Relaxed structures: Au3Mg on amorphous HfO2

The learned potential PET-MAD made the oxide and the electrode by melting and quenching. DFT then relaxed the atoms toward forces of 0.1 eV/Å.

A periodic stack of oxide and electrode (Au49Hf42Mg16O84), relaxed in r2SCAN:
191
Lattice="10.5 0 0 0 10.5 0 0 0 26.9332" pbc="T T T"
O 9.827 0.358 0.108
O 3.845 4.05 0.116
O 1.676 6.271 0.098
Hf 2.906 2.158 0.163
O 8.527 3.647 0.514
O 4.515 8.774 0.504
Hf 6.559 3.087 0.618
Hf 5.454 0.049 0.71
Hf 5.94 7.123 0.732
O 7.099 9.15 1.024
O 9.972 5.627 1.067
O 1.96 8.653 1.171
O 3.914 6.617 1.296
O 9.896 8.414 1.331
O 2.251 0.793 1.519
O 4.891 1.989 1.512
Hf 0.05 3.757 1.564
O 7.664 6.439 1.689
Hf 0.406 10.246 1.716
O 2.152 3.26 1.846
Hf 0.734 7.003 1.917
O 5.708 4.442 2.143
Hf 3.699 4.718 2.176
O 10.482 1.83 2.342
O 7.217 2.452 2.587
Hf 8.195 8.333 2.589
Hf 3.817 8.463 2.614
O 4.84 10.305 2.669
O 5.745 7.708 2.783
O 9.073 10.255 2.764
O 1.064 5.121 2.933
Hf 7.245 4.531 3.421
O 2.067 7.543 3.445
Hf 2.186 1.775 3.456
Hf 8.821 1.53 3.64
Hf 5.397 1.676 3.603
O 9.211 3.826 3.564
O 3.745 3.247 3.721
O 9.666 7.226 3.677
O 4.089 5.821 3.842
O 1.234 10.392 3.808
O 7.52 8.783 4.394
O 7.01 0.885 4.52
O 6.053 3.591 4.737
O 7.237 6.075 4.656
O 4.11 8.532 4.683
O 3.757 1.091 4.782
O 1.026 2.679 4.755
Hf 0.448 4.535 4.761
Hf 5.826 7.513 5.016
Hf 2.753 7.109 5.3
O 9.446 0.814 5.368
Hf 4.278 4.417 5.427
Hf 8.814 7.241 5.54
O 2.18 5.149 5.573
Hf 0.593 10.115 5.708
O 9.754 5.516 6.085
Hf 7.561 10.152 6.144
O 4.568 6.312 6.2
O 9.552 8.923 6.184
O 1.629 8.3 6.35
O 7.072 8.024 6.54
O 5.663 0.07 6.644
Hf 3.96 1.007 6.843
O 2.069 0.274 6.879
O 3.941 3.047 6.876
Au 7.482 2.928 7.931
Mg 9.436 4.757 7.882
Mg 2.111 9.117 8.175
Au 8.813 0.666 8.364
Mg 3.691 3.642 8.781
Au 0.868 3.698 9.373
Au 6.111 4.667 9.501
Au 0.641 6.394 9.484
Au 4.431 9.648 9.528
Au 10.36 9.106 9.613
Au 7.509 9.165 9.605
Au 2.763 1.35 9.729
Au 5.57 1.771 9.847
Au 8.402 6.316 9.953
Au 0.078 1.308 10.389
Mg 8.575 3.393 10.373
Au 5.802 7.329 10.434
Au 3.615 5.665 10.517
Au 2.271 8.268 10.809
Au 7.892 0.936 11.303
Au 2.372 3.469 11.773
Mg 5.049 3.727 11.932
Mg 10.168 7.382 11.941
Mg 6.512 9.179 12.304
Mg 2.903 0.753 12.415
Au 10.004 4.683 12.364
Mg 7.243 6.022 12.499
Au 9.922 9.984 12.493
Au 1.861 6.051 12.768
Au 4.335 7.259 12.81
Au 5.679 1.233 12.894
Au 7.708 3.247 12.947
Au 0.375 1.996 13.095
Au 1.791 8.828 13.564
Au 8.456 8.108 13.971
Au 4.369 9.683 14.189
Au 7.948 0.401 14.389
Au 3.85 2.797 14.361
Au 5.479 5.043 14.369
Mg 1.333 4.034 14.536
Au 8.307 5.441 14.924
Au 2.13 0.73 15.078
Au 0.282 6.87 15.116
Au 6.097 7.642 15.247
Au 9.336 2.601 15.305
Mg 3.154 7.157 15.335
Mg 6.474 2.606 15.445
Mg 10.39 9.737 15.358
Au 7.913 9.349 16.722
Au 2.495 2.918 16.807
Au 10.468 4.641 16.834
Au 4.715 9.658 16.993
Au 4.972 4.372 17.278
Au 7.736 4.076 17.46
Au 7.632 6.768 17.541
Au 5.079 1.714 17.628
Au 2.416 5.575 17.588
Au 4.725 7.028 17.593
Au 7.89 1.374 17.729
Au 2.155 8.349 17.822
Au 0.064 2.155 17.969
Mg 10.288 7.148 17.996
Au 10.377 9.937 18.023
Mg 2.514 0.517 18.14
Mg 6.438 9.617 19.028
O 10.131 6.775 19.914
O 2.709 1.164 20.004
O 7.11 4.853 20.117
Hf 8.094 6.538 20.416
O 7.279 8.394 20.422
Hf 1.154 2.415 20.504
O 5.516 10.399 20.693
O 1.617 4.309 20.839
O 9.963 2.148 21.347
Hf 4.1 1.112 21.411
Hf 0.811 6.154 21.427
O 4.539 3.177 21.452
Hf 6.222 4.377 21.773
O 9.366 5.882 22.023
O 2.88 6.271 21.952
Hf 6.792 9.459 22.037
O 8.818 10.138 22.007
O 6.813 6.266 22.207
O 2.954 9.876 22.256
O 2.251 2.166 22.39
O 7.727 3.4 22.613
Hf 2.971 4.183 22.597
O 0.909 7.925 22.579
Hf 8.759 1.544 22.776
O 6.756 0.882 22.856
O 5.19 8.292 23.004
Hf 3.108 7.977 23.051
O 0.929 4.922 23.286
O 4.857 4.952 23.346
Hf 9.931 9.05 23.365
O 7.931 8.335 23.459
O 4.349 1.189 23.558
Hf 9.11 4.701 23.582
O 0.342 0.392 23.735
Hf 2.503 0.476 23.93
O 9.734 2.876 24.145
Hf 6.522 7.131 24.14
O 7.49 5.356 24.612
O 2.952 3.867 24.67
O 2.551 6.643 24.679
O 8.471 0.712 24.789
Hf 6.015 1.085 24.776
O 2.79 9.137 24.827
Hf 1.382 5.094 25.329
O 9.906 5.51 25.303
O 9.807 8.754 25.27
Hf 4.848 4.671 25.35
O 6.311 9.711 25.401
Hf 10.33 1.555 25.512
O 5.999 3.027 25.454
O 1.798 1.219 25.673
O 4.926 6.812 25.657
O 7.507 7.462 26.117
O 4.323 0.939 26.181
Hf 8.235 9.583 26.186
Hf 2.992 7.734 26.406
O 0.762 3.303 26.582
Hf 8.4 5.646 26.695
O 6.995 1.153 26.93
O 6.343 5.125 26.852

A periodic stack of oxide and electrode (Au49Hf42Mg16O84), relaxed in r2SCAN:
191
Lattice="10.5 0 0 0 10.5 0 0 0 26.8001" pbc="T T T"
O 2.458 8.346 0.28
Hf 4.604 5.867 0.499
O 9.12 1.12 0.61
Hf 0.772 1.25 0.554
Hf 7.457 3.986 0.617
O 8.917 7.7 0.826
O 7.096 9.625 0.87
O 6.66 5.825 1.01
O 4.625 1.089 1.238
Hf 3.466 3.035 1.156
O 0.118 9.7 1.231
O 6.826 2.034 1.405
Hf 0.651 7.732 1.362
O 4.924 7.705 1.398
O 1.397 3.395 1.522
Hf 3.733 9.582 1.502
Hf 6.956 7.776 1.674
O 2.235 0.419 1.778
O 4.124 4.808 2.131
O 8.602 3.762 2.284
Hf 8.609 1.716 2.474
O 0.185 1.55 2.62
O 0.613 6.377 2.904
O 2.121 8.498 2.886
Hf 5.476 1.338 3.148
O 3.753 2.552 3.124
O 7.398 0.45 3.441
O 4.544 9.972 3.364
Hf 0.989 10.285 3.431
O 9.802 8.6 3.51
Hf 0.613 3.678 3.639
O 6.854 8.289 3.556
O 6.165 3.227 3.682
O 7.74 6.024 3.928
Hf 4.325 4.304 4.18
O 2.279 4.808 4.177
Hf 2.382 6.913 4.231
O 9.077 2.473 4.309
O 4.444 6.436 4.273
Hf 7.802 4.078 4.516
Hf 9.702 6.793 4.516
Hf 8.27 9.547 4.64
O 9.828 4.791 4.692
O 10.004 0.173 4.776
O 2.334 0.363 4.811
Hf 6.275 6.927 5.11
O 0.911 2.631 5.234
O 5.434 1.09 5.287
Hf 4.198 9.845 5.457
O 6.045 4.847 5.587
O 0.863 6.996 5.596
O 3.054 8.198 5.68
O 3.853 3.141 5.843
O 8.314 7.785 5.759
O 5.838 8.722 6.005
Hf 9.434 1.593 6.153
O 7.708 2.912 6.262
O 8.153 0.048 6.412
Hf 2.283 1.776 6.403
Hf 5.728 2.635 6.586
O 3.509 0.3 7.112
Mg 1.938 7.573 7.22
O 0.553 1.095 7.285
Mg 7.287 9.053 7.432
Au 3.965 6.063 8.723
Au 1.538 3.685 8.76
Au 6.477 1.187 8.893
Au 6.603 6.629 8.853
Mg 3.951 0.387 9.009
Au 4.119 3.198 8.985
Au 6.709 3.889 9.071
Mg 0.412 1.117 9.241
Au 9.401 3.523 9.265
Au 9.23 6.323 9.408
Au 1.412 6.353 9.515
Au 1.464 9.113 9.817
Au 9.291 9.047 9.866
Au 6.588 9.216 10.021
Au 4.033 8.444 10.204
Au 8.586 1.206 10.614
Au 2.321 0.953 11.241
Mg 1.655 3.797 11.542
Au 6.785 5.451 11.461
Au 3.78 5.712 11.631
Au 4.321 2.784 11.884
Au 9.424 4.486 12.072
Mg 4.788 0.015 12.205
Mg 7.16 2.805 12.313
Au 0.895 6.445 12.309
Mg 8.626 7.251 12.283
Mg 0.362 9.629 12.428
Au 10.443 1.829 12.546
Au 5.757 7.896 12.457
Au 7.61 10.106 12.693
Au 2.847 8.308 12.766
Au 5.385 4.65 13.734
Au 2.478 2.319 14.04
Au 5.708 1.546 14.341
Au 2.417 5.09 14.405
Au 7.19 6.721 14.741
Au 9.211 8.821 14.673
Au 3.398 10.164 14.667
Mg 8.461 1.131 14.821
Mg 0.098 3.431 14.76
Au 7.881 3.833 14.825
Au 9.895 6.056 14.757
Au 0.554 0.397 15.027
Au 4.414 7.001 15.007
Mg 6.134 9.309 15.035
Mg 1.501 7.894 15.116
Mg 4.251 3.556 15.838
Au 2.652 1.395 16.836
Au 5.378 1.213 17.287
Au 9.368 3.68 17.436
Au 1.754 3.888 17.44
Au 2.722 6.474 17.366
Au 0.084 9.076 17.365
Au 7.963 9.075 17.429
Au 8.108 1.28 17.544
Au 6.467 3.736 17.496
Au 2.708 9.214 17.489
Au 0.107 6.201 17.595
Au 7.993 6.284 17.557
Au 5.327 9.009 17.626
Au 5.362 6.247 17.692
Mg 0.256 1.332 18.23
Mg 4.098 3.531 18.876
O 0.784 0.691 20.008
O 3.526 5.111 20.065
Hf 1.534 5.28 20.126
O 3.935 2.121 20.193
Hf 0.703 9.131 20.295
O 0.462 7.016 20.376
O 9.186 9.275 20.46
Hf 5.24 5.941 20.741
O 1.254 3.364 20.79
O 4.864 7.894 20.778
O 6.077 3.954 20.869
Hf 2.272 1.509 21.13
O 7.79 1.785 21.175
O 2.489 9.812 21.241
Hf 5.7 1.916 21.334
O 6.096 10.384 21.394
O 9.559 4.89 21.471
O 7.234 6.165 21.645
Hf 9.269 7.058 21.784
Hf 8.192 10.331 21.778
Hf 4.406 9.425 21.878
Hf 7.724 4.09 22.166
O 1.807 5.453 22.183
O 0.208 8.571 22.297
O 4.003 1.091 22.498
O 7.761 8.427 22.633
Hf 0.474 3.891 22.71
O 4.633 6.026 22.676
O 1.553 2.098 23.019
O 6.396 2.591 23.076
O 9.514 0.312 23.264
O 9.199 3.148 23.419
Hf 6.43 7.109 23.536
O 9.411 6.35 23.619
O 4.926 8.623 23.628
O 6.863 5.001 23.897
Hf 2.925 5.714 23.86
Hf 0.585 9.413 24.039
O 3.771 3.713 24.115
O 2.077 7.574 24.211
Hf 3.109 1.685 24.386
O 2.498 10.17 24.429
O 1.222 4.62 24.494
Hf 5.704 3.521 24.684
Hf 9.1 1.706 24.883
O 4.993 1.577 25.135
O 4.35 6.595 25.338
O 7.246 7.343 25.33
O 9.944 8.438 25.325
Hf 3.539 8.531 25.274
O 7.761 0.146 25.357
O 0.075 0.292 25.584
Hf 9.068 6.593 25.556
O 7.383 2.675 25.737
O 10.472 2.721 26.01
O 2.495 2.008 26.327
O 8.994 4.792 26.442
O 4.692 9.732 26.428
Hf 0.895 4.443 26.495
Hf 6.178 0.756 26.564
O 5.338 3.928 26.739
O 2.877 4.802 26.722
O 0.479 6.379 26.703
Hf 8.967 9.637 26.709

A periodic stack of oxide and electrode (Au49Hf42Mg16O84), relaxed in r2SCAN:
191
Lattice="10.5 0 0 0 10.5 0 0 0 26.9751" pbc="T T T"
Hf 8.673 4.604 0.125
Hf 3.632 9.376 0.059
Hf 8.753 9.706 0.168
O 10.165 8.233 0.448
Hf 6.114 6.98 0.519
O 2.377 0.406 0.738
O 10.461 5.375 0.747
O 2.421 5.756 0.892
O 7.532 0.876 0.998
O 4.881 0.511 1.081
O 5.653 3.337 1.089
O 7.247 8.719 1.145
O 2.105 8.242 1.157
O 0.424 2.525 1.39
O 7.676 5.966 1.403
O 3.039 3.257 1.463
O 4.674 8.398 1.557
O 4.925 5.958 1.8
O 9.9 10.396 1.815
O 8.507 3.59 1.882
Hf 1.2 4.351 2.067
Hf 9.123 1.701 2.449
Hf 3.287 7.058 2.4
Hf 6.308 10.013 2.421
Hf 0.405 8.648 2.489
Hf 3.269 0.993 2.715
Hf 4.913 4.129 2.694
Hf 8.526 5.395 3.187
O 9.383 7.282 3.236
O 1.867 10.018 3.168
O 2.89 4.959 3.291
O 1.478 7.108 3.434
O 7.651 0.67 3.493
O 10.439 4.66 3.565
O 4.568 10.233 3.57
O 4.538 2.465 3.724
O 6.51 4.799 3.779
O 6.69 8.874 4.054
O 9.941 1.983 4.183
O 3.876 7.263 4.325
O 2.437 1.558 4.518
O 10.281 9.305 4.607
Hf 2.389 5.864 5.084
O 8.31 5.854 5.178
Hf 4.905 8.798 5.226
Hf 8.004 10.134 5.25
Hf 1.584 10.305 5.205
Hf 9.725 7.354 5.294
Hf 3.765 2.902 5.592
O 4.195 4.957 5.675
O 1.86 3.859 5.763
Hf 6.297 5.272 5.804
Hf 0.161 2.713 5.881
O 3.114 9.387 5.93
O 5.968 3.203 6.026
O 0.883 6.681 6.089
O 5.827 7.229 6.218
O 8.166 1.28 6.308
O 6.142 10.22 6.254
O 8.51 8.503 6.37
O 0.788 1.052 6.534
Hf 6.364 1.591 7.103
O 4.156 1.727 7.124
Mg 7.103 7.892 7.6
Au 7.851 5.216 8.214
Au 9.565 3.176 8.318
Mg 3.497 1.943 8.963
Au 10.034 6.87 9.058
Au 5.858 3.495 9.37
Au 5.622 6.32 9.393
Au 8.741 9.362 9.485
Au 0.952 9.261 9.637
Au 7.302 1.209 9.688
Au 3.18 7.512 9.731
Au 0.845 1.582 9.768
Au 5.946 9.108 9.805
Au 3.423 4.642 9.966
Au 0.66 4.41 10.179
Au 3.382 10.149 10.444
Mg 7.93 6.918 10.685
Au 8.321 3.676 10.902
Mg 0.916 7.032 11.417
Au 9.221 0.489 11.695
Au 2.959 2.052 11.798
Au 5.457 0.755 11.951
Mg 4.867 7.182 12.022
Mg 5.21 3.535 12.063
Au 2.244 4.784 12.524
Au 6.91 9.008 12.497
Mg 0.402 2.299 12.642
Au 9.962 4.893 12.877
Au 7.057 5.368 12.881
Au 0.756 9.531 12.891
Au 9.102 7.494 13.001
Au 7.52 2.332 13.207
Mg 3.379 10.248 13.428
Au 2.617 7.536 13.504
Au 4.602 5.307 14.102
Mg 9.134 0.14 14.45
Au 3.037 2.833 14.527
Au 6.33 0.303 14.682
Au 4.901 8.229 14.873
Au 9.631 3.068 15.016
Au 1.184 0.86 15.092
Mg 1.344 5.146 15.058
Au 0.208 7.621 15.229
Mg 5.727 2.947 15.252
Mg 8.562 5.72 15.257
Au 7.787 8.409 15.273
Au 3.877 0.35 15.998
Au 2.604 7.124 16.483
Au 7.941 1.658 16.645
Au 3.826 4.494 16.779
Au 1.283 3.283 16.946
Au 1.13 9.399 17.251
Au 6.038 9.399 17.315
Au 6.672 4.292 17.492
Au 9.527 4.639 17.576
Au 5.126 6.757 17.557
Au 7.872 6.865 17.696
Au 8.841 9.451 17.738
Au 5.474 1.728 17.875
Au 10.253 1.262 18.127
Mg 0.176 7.012 18.17
Au 2.664 1.358 18.269
Mg 3.599 9.061 18.329
Mg 7.806 2.412 19.354
Mg 4.897 4.651 19.587
Hf 0.955 9.685 20.028
O 0.558 7.6 20.078
O 3.009 9.346 20.256
O 3.241 3.803 20.544
O 4.787 1.052 20.671
O 9.2 3.172 20.657
O 6.498 3.544 20.704
O 7.704 1.022 20.926
Hf 2.968 1.906 20.95
O 7.453 6.046 20.928
O 9.656 9.921 20.932
O 4.501 6.042 21.021
O 6.208 8.624 21.021
O 1.132 1.064 21.088
Hf 4.559 9.684 21.503
Hf 9.732 1.486 21.614
Hf 8.189 4.473 21.817
Hf 6.138 2.007 21.931
Hf 7.924 9.577 21.948
Hf 0.391 7.12 21.971
Hf 6.041 6.773 22.061
Hf 3.441 4.813 22.304
O 1.302 8.793 22.518
O 9.902 5.333 22.563
O 9.176 7.979 22.644
O 3.206 0.514 22.692
O 4.406 2.793 22.698
O 1.85 5.924 22.724
O 6.088 0.099 22.798
O 8.767 0.48 23.237
O 4.261 8.66 23.235
O 10.005 2.716 23.253
O 7.268 3.095 23.333
O 2.115 3.356 23.269
O 7.4 5.671 23.448
O 6.856 8.189 23.424
O 4.937 5.443 23.481
Hf 2.477 9.437 23.922
Hf 0.592 4.492 24.058
Hf 3.276 1.925 24.3
Hf 8.486 7.182 24.406
Hf 8.67 2.01 24.686
Hf 6.004 9.575 24.657
O 1.674 0.592 24.841
Hf 6.206 4.628 24.838
O 10.332 6.56 24.976
O 4.212 0.117 25.289
O 6.931 0.781 25.323
O 4.764 3.001 25.431
O 2.02 5.279 25.468
O 8.041 8.813 25.478
O 9.857 3.69 25.553
O 2.361 8.351 25.638
O 2.242 2.794 25.896
O 7.529 5.962 25.907
O 7.42 3.238 26.035
O 9.666 0.846 26.113
O 5.291 8.372 26.106
O 5.044 5.525 26.239
Hf 1.137 6.891 26.588
Hf 1.043 1.441 26.71
Hf 3.415 4.325 26.669
Hf 6.015 1.794 26.881
